Relaxed crystal structures

CuScSnS3 (Cmc21), relaxed in HSE06:
{"group": "Cmc2_1", "cell": {"a": 3.813, "b": 13.042, "c": 9.904}, "sites": [["Cu", "4a", 0, 0.0434, 0], ["Sc", "4a", 0, 0.4937, 0.2594], ["Sn", "4a", 0, 0.2256, 0.4357], ["S", "4a", 0, 0.1207, 0.2105], ["S", "4a", 0, 0.1424, 0.8097], ["S", "4a", 0, 0.4361, 0.0059]]}

Ba2Cu2S3 (C2/m), relaxed in HSE06:
{"group": "C2/m", "cell": {"a": 13.986, "b": 4.163, "c": 6.394, "beta": 100.21}, "sites": [["Ba", "4i", 0.3535, 0, 0.7768], ["Cu", "4i", 0.1132, 0, 0.773], ["S", "2a", 0, 0, 0], ["S", "4i", 0.3233, 0, 0.2775]]}

Ba2Cu2S3 (C2/m), relaxed in HSE06:
{"group": "C2/m", "cell": {"a": 12.171, "b": 4.085, "c": 7.58, "beta": 121.88}, "sites": [["Ba", "4i", 0.5579, 0, 0.3227], ["Cu", "4i", 0.2178, 0, 0.0847], ["S", "2a", 0, 0, 0], ["S", "4i", 0.1826, 0, 0.7245]]}

Na2Cu2HfS4 (C2/m), relaxed in HSE06:
{"group": "C2/m", "cell": {"a": 13.756, "b": 3.731, "c": 7.09, "beta": 112.86}, "sites": [["Na", "4i", 0.141, 0, 0.5596], ["Cu", "4i", 0.3197, 0, 0.0153], ["Hf", "2a", 0, 0, 0], ["S", "4i", 0.2017, 0, 0.1987], ["S", "4i", 0.4921, 0, 0.245]]}

CuScSnS3 (Pnma), relaxed in HSE06:
{"group": "Pnma", "cell": {"a": 9.796, "b": 3.799, "c": 12.715}, "sites": [["Cu", "4c", 0.7625, 0.25, 0.7817], ["Sc", "4c", 0.9799, 0.25, 0.2597], ["Sn", "4c", 0.213, 0.25, 0.9916], ["S", "4c", 0.9597, 0.25, 0.8827], ["S", "4c", 0.5736, 0.25, 0.8851], ["S", "4c", 0.2371, 0.25, 0.3273]]}

SrCuScS3 (Cmcm), relaxed in HSE06:
{"group": "Cmcm", "cell": {"a": 3.833, "b": 12.908, "c": 9.747}, "sites": [["Sr", "4c", 0, 0.2513, 0.25], ["Cu", "4c", 0, 0.5284, 0.25], ["Sc", "4a", 0, 0, 0], ["S", "4c", 0, 0.9259, 0.25], ["S", "8f", 0, 0.3684, 0.5572]]}
